Relaxed structures from a DFT study of monolayer WS2 on a polar monolayer of α-In2Se3-type Ga2S3; 2×2 on √3×√3 cells, rotated by 30°, the polar layer strained to fit

They can include metastable forms, forms that only their symmetry keeps from distorting, and reference structures, such as a clean host or a free molecule. Many lattices were held, and may come from another functional.

A free-standing sheet (2 Ga and 3 S atoms), relaxed in rev-vdW-DF2:
5
Lattice="3.1702 -1.8303 0 3.1702 1.8303 0 0 0 20" pbc="T T F"
S 0 0 7.042
Ga 2.113 0 8.081
S 2.113 0 10.293
Ga 4.227 0 11.829
S 0 0 12.959

A free-standing sheet (6 Ga, 17 S and 4 W atoms), loosely relaxed in rev-vdW-DF2:
27
Lattice="5.4909 -3.1702 0 5.4909 3.1702 0 0 0 27" pbc="T T F"
S 7.319 -2.113 7.291
S 5.492 1.058 7.291
S 9.152 1.055 7.291
Ga 0 0 8.332
Ga 3.661 0 8.327
Ga 7.321 0 8.331
S 0 0 10.548
S 3.661 0 10.539
S 7.321 0 10.546
Ga 1.83 -1.057 12.078
Ga 5.491 -1.057 12.078
Ga 3.661 2.114 12.078
S 3.66 -2.109 13.212
S 1.835 1.055 13.212
S 5.487 1.054 13.212
S 6.399 -1.58 16.546
S 3.661 0 16.537
S 9.151 -0.009 16.546
S 6.414 1.589 16.546
W 2.75 -1.586 18.122
W 0 0 18.124
W 5.49 0.004 18.122
W 2.742 1.582 18.122
S 6.403 -1.583 19.701
S 3.661 0 19.7
S 9.151 -0.004 19.701
S 6.409 1.586 19.701

A free-standing sheet (6 Ga, 17 S and 4 W atoms), loosely relaxed in rev-vdW-DF2:
27
Lattice="5.4909 -3.1702 0 5.4909 3.1702 0 0 0 27" pbc="T T F"
S 0 0 7.273
S 3.661 0 7.28
S 7.321 0 7.273
Ga 5.493 -1.058 8.314
Ga 9.152 -1.054 8.314
Ga 7.319 2.112 8.314
S 5.492 -1.057 10.528
S 9.151 -1.056 10.528
S 7.32 2.113 10.528
Ga 7.316 -2.111 12.062
Ga 5.496 1.06 12.062
Ga 9.152 1.051 12.062
S 0 0 13.205
S 3.661 0 13.176
S 7.321 0 13.204
S 6.406 -1.586 16.54
S 9.152 0 16.54
S 6.406 1.586 16.54
S 3.661 0 16.555
W 8.236 -1.584 18.123
W 0 0 18.12
W 5.492 0 18.123
W 8.236 1.584 18.123
S 6.406 -1.586 19.701
S 3.661 0 19.702
S 9.152 0 19.701
S 6.406 1.586 19.701

A free-standing sheet (6 Ga, 17 S and 4 W atoms), relaxed in r2SCAN+rVV10:
27
Lattice="5.4963 -3.1733 0 5.4963 3.1733 0 0 0 27" pbc="T T F"
S 1.833 -1.058 7.318
S 5.496 -1.057 7.318
S 3.664 2.115 7.318
Ga 7.328 -2.115 8.327
Ga 5.497 1.058 8.327
Ga 9.161 1.057 8.327
S 7.326 -2.114 10.52
S 5.499 1.059 10.52
S 9.161 1.055 10.52
Ga 3.664 0 12.029
Ga 0 0 12.062
Ga 7.328 0 12.06
S 1.842 -1.053 13.154
S 5.487 -1.052 13.154
S 3.664 2.105 13.154
S 3.664 0 16.547
S 6.419 -1.59 16.554
S 9.16 0.008 16.554
S 6.406 1.582 16.554
W 2.745 -1.584 18.116
W 0 0 18.118
W 5.496 -0.004 18.116
W 2.752 1.588 18.116
S 6.416 -1.588 19.682
S 3.664 0 19.68
S 9.16 0.003 19.682
S 6.41 1.585 19.682

A free-standing sheet (6 Ga, 17 S and 4 W atoms), loosely relaxed in rev-vdW-DF2:
27
Lattice="5.4909 -3.1702 0 5.4909 3.1702 0 0 0 27" pbc="T T F"
S 1.831 -1.056 7.268
S 5.49 -1.056 7.268
S 3.661 2.113 7.268
Ga 0 0 8.398
Ga 3.661 0 8.4
Ga 7.321 0 8.398
S 7.32 -2.113 9.935
S 5.492 1.058 9.935
S 9.152 1.055 9.935
Ga 7.32 -2.113 12.147
Ga 5.492 1.057 12.147
Ga 9.152 1.055 12.147
S 1.834 -1.055 13.188
S 5.488 -1.055 13.188
S 3.66 2.11 13.188
S 6.413 -1.589 16.574
S 3.661 0 16.566
S 9.151 0.007 16.574
S 6.4 1.581 16.574
W 2.743 -1.583 18.151
W 0 0 18.152
W 5.49 -0.003 18.151
W 2.749 1.586 18.151
S 6.409 -1.586 19.73
S 3.661 0 19.729
S 9.151 0.003 19.73
S 6.404 1.583 19.73

A free-standing sheet (6 Ga, 17 S and 4 W atoms), loosely relaxed in rev-vdW-DF2:
27
Lattice="5.4909 -3.1702 0 5.4909 3.1702 0 0 0 27" pbc="T T F"
S 0 0 7.258
S 3.661 0 7.264
S 7.321 0 7.258
Ga 7.32 -2.113 8.391
Ga 5.492 1.058 8.391
Ga 9.152 1.055 8.391
S 5.494 -1.059 9.926
S 9.152 -1.053 9.926
S 7.318 2.112 9.926
Ga 5.497 -1.061 12.139
Ga 9.152 -1.049 12.139
Ga 7.315 2.11 12.139
S 0 0 13.192
S 3.661 0 13.155
S 7.321 0 13.19
S 6.406 -1.586 16.559
S 3.661 0 16.573
S 9.152 0 16.559
S 6.406 1.585 16.559
W 8.236 -1.584 18.143
W 0 0 18.14
W 5.492 0 18.143
W 8.236 1.584 18.143
S 6.406 -1.586 19.72
S 3.661 0 19.722
S 9.152 0 19.72
S 6.406 1.586 19.72

A free-standing sheet (6 Ga, 17 S and 4 W atoms), relaxed in r2SCAN+rVV10:
27
Lattice="5.4963 -3.1733 0 5.4963 3.1733 0 0 0 27" pbc="T T F"
S 7.327 -2.115 7.301
S 5.498 1.059 7.301
S 9.161 1.056 7.301
Ga 1.832 -1.058 8.404
Ga 5.496 -1.058 8.404
Ga 3.664 2.115 8.404
S 0 0 9.94
S 3.664 0 9.928
S 7.328 0 9.939
Ga 0 0 12.134
Ga 3.664 0 12.119
Ga 7.328 0 12.133
S 3.664 -2.107 13.136
S 1.84 1.054 13.136
S 5.489 1.053 13.136
S 6.406 -1.583 16.576
S 3.664 0 16.569
S 9.16 -0.008 16.576
S 6.419 1.59 16.576
W 2.751 -1.588 18.138
W 0 0 18.14
W 5.496 0.003 18.138
W 2.745 1.584 18.138
S 6.41 -1.585 19.704
S 3.664 0 19.703
S 9.16 -0.003 19.704
S 6.415 1.588 19.704

A free-standing sheet (6 Ga, 17 S and 4 W atoms), relaxed in rev-vdW-DF2:
27
Lattice="5.4909 -3.1702 0 5.4909 3.1702 0 0 0 27" pbc="T T F"
S 1.831 -1.056 7.297
S 5.49 -1.056 7.297
S 3.661 2.113 7.297
Ga 7.32 -2.113 8.336
Ga 5.492 1.057 8.336
Ga 9.152 1.056 8.336
S 7.318 -2.112 10.549
S 5.494 1.059 10.549
S 9.152 1.053 10.549
Ga 0 0 12.096
Ga 3.661 0 12.06
Ga 7.321 0 12.093
S 1.841 -1.052 13.216
S 5.481 -1.05 13.216
S 3.66 2.102 13.216
S 6.413 -1.588 16.539
S 3.661 0 16.533
S 9.151 0.007 16.539
S 6.4 1.581 16.539
W 2.743 -1.583 18.116
W 0 0 18.117
W 5.49 -0.004 18.116
W 2.749 1.586 18.116
S 6.409 -1.586 19.695
S 3.661 0 19.695
S 9.151 0.003 19.695
S 6.403 1.583 19.695

A free-standing sheet (6 Ga, 17 S and 4 W atoms), relaxed in rev-vdW-DF2:
27
Lattice="5.4909 -3.1702 0 5.4909 3.1702 0 0 0 27" pbc="T T F"
S 7.32 -2.113 7.273
S 5.492 1.058 7.273
S 9.152 1.055 7.273
Ga 1.83 -1.057 8.403
Ga 5.491 -1.057 8.403
Ga 3.661 2.113 8.403
S 0 0 9.944
S 3.661 0 9.93
S 7.321 0 9.942
Ga 3.661 0 12.141
Ga 0 0 12.158
Ga 7.321 0 12.156
S 3.66 -2.104 13.192
S 1.839 1.053 13.192
S 5.483 1.051 13.192
S 6.399 -1.581 16.569
S 3.661 0 16.562
S 9.151 -0.008 16.569
S 6.413 1.589 16.569
W 2.749 -1.586 18.146
W 0 0 18.147
W 5.49 0.004 18.146
W 2.743 1.583 18.146
S 6.403 -1.583 19.725
S 3.661 0 19.724
S 9.151 -0.003 19.725
S 6.409 1.586 19.725

A free-standing sheet (2 Ga and 3 S atoms), relaxed in optB86b-vdW:
5
Lattice="3.1684 -1.8293 0 3.1684 1.8293 0 0 0 20" pbc="T T F"
S 0 0 7.044
Ga 2.112 0 8.084
S 2.112 0 10.294
Ga 4.225 0 11.827
S 0 0 12.957

A free-standing sheet (6 Ga, 17 S and 4 W atoms), relaxed in optB86b-vdW:
27
Lattice="5.4878 -3.1684 0 5.4878 3.1684 0 0 0 27" pbc="T T F"
S 1.83 -1.056 7.295
S 5.487 -1.056 7.295
S 3.658 2.112 7.295
Ga 7.316 -2.112 8.334
Ga 5.489 1.057 8.334
Ga 9.146 1.055 8.334
S 7.314 -2.111 10.546
S 5.491 1.058 10.546
S 9.147 1.052 10.546
Ga 0 0 12.091
Ga 3.659 0 12.055
Ga 7.317 0 12.088
S 1.839 -1.051 13.21
S 5.478 -1.05 13.21
S 3.658 2.101 13.21
S 6.409 -1.588 16.54
S 3.659 0 16.533
S 9.146 0.007 16.54
S 6.396 1.58 16.54
W 2.741 -1.582 18.117
W 0 0 18.118
W 5.487 -0.004 18.117
W 2.747 1.585 18.117
S 6.405 -1.585 19.697
S 3.659 0 19.696
S 9.146 0.003 19.697
S 6.4 1.582 19.697

A free-standing sheet (6 Ga, 17 S and 4 W atoms), relaxed in optB86b-vdW:
27
Lattice="5.4878 -3.1684 0 5.4878 3.1684 0 0 0 27" pbc="T T F"
S 7.316 -2.112 7.273
S 5.489 1.057 7.273
S 9.146 1.055 7.273
Ga 1.829 -1.056 8.403
Ga 5.488 -1.056 8.403
Ga 3.659 2.112 8.403
S 0 0 9.942
S 3.659 0 9.928
S 7.317 0 9.94
Ga 3.659 0 12.137
Ga 0 0 12.153
Ga 7.317 0 12.152
S 3.658 -2.103 13.187
S 1.838 1.052 13.187
S 5.48 1.051 13.187
S 6.396 -1.58 16.567
S 3.659 0 16.56
S 9.146 -0.008 16.567
S 6.409 1.588 16.567
W 2.747 -1.585 18.145
W 0 0 18.146
W 5.487 0.004 18.145
W 2.741 1.582 18.145
S 6.4 -1.582 19.725
S 3.659 0 19.724
S 9.146 -0.003 19.725
S 6.405 1.585 19.725
